Relaxed crystal structures

K2GaAlTe4 (I-42m), relaxed in r2SCAN+rVV10:
{"group": "I-42m", "cell": {"a": 9.073, "c": 6.909}, "sites": [["K", "4d", 0, 0.5, 0.25], ["Al", "2a", 0, 0, 0], ["Ga", "2b", 0, 0, 0.5], ["Te", "8i", 0.1562, 0.1562, 0.2498]]}

K2GaAlTe4 (P42/mcm), relaxed in r2SCAN+rVV10:
{"group": "P4_2/mcm", "cell": {"a": 8.535, "c": 6.939}, "sites": [["K", "4e", 0, 0.5, 0.25], ["Al", "2b", 0, 0, 0.25], ["Ga", "2d", 0.5, 0.5, 0.25], ["Te", "4i", 0.1659, 0.1659, 0], ["Te", "4j", 0.6658, 0.6658, 0.5]]}

K2GaAlTe4 (C2), relaxed in r2SCAN+rVV10:
{"group": "C2", "cell": {"a": 9.133, "b": 10.882, "c": 6.822, "beta": 123.27}, "sites": [["K", "2a", 0, 0.357, 0], ["K", "2b", 0, 0.5871, 0.5], ["Al", "2a", 0, -0.0338, 0], ["Ga", "2b", 0, -0.0232, 0.5], ["Te", "4c", 0.1909, 0.0995, 0.898], ["Te", "4c", 0.1907, 0.8438, 0.397]]}
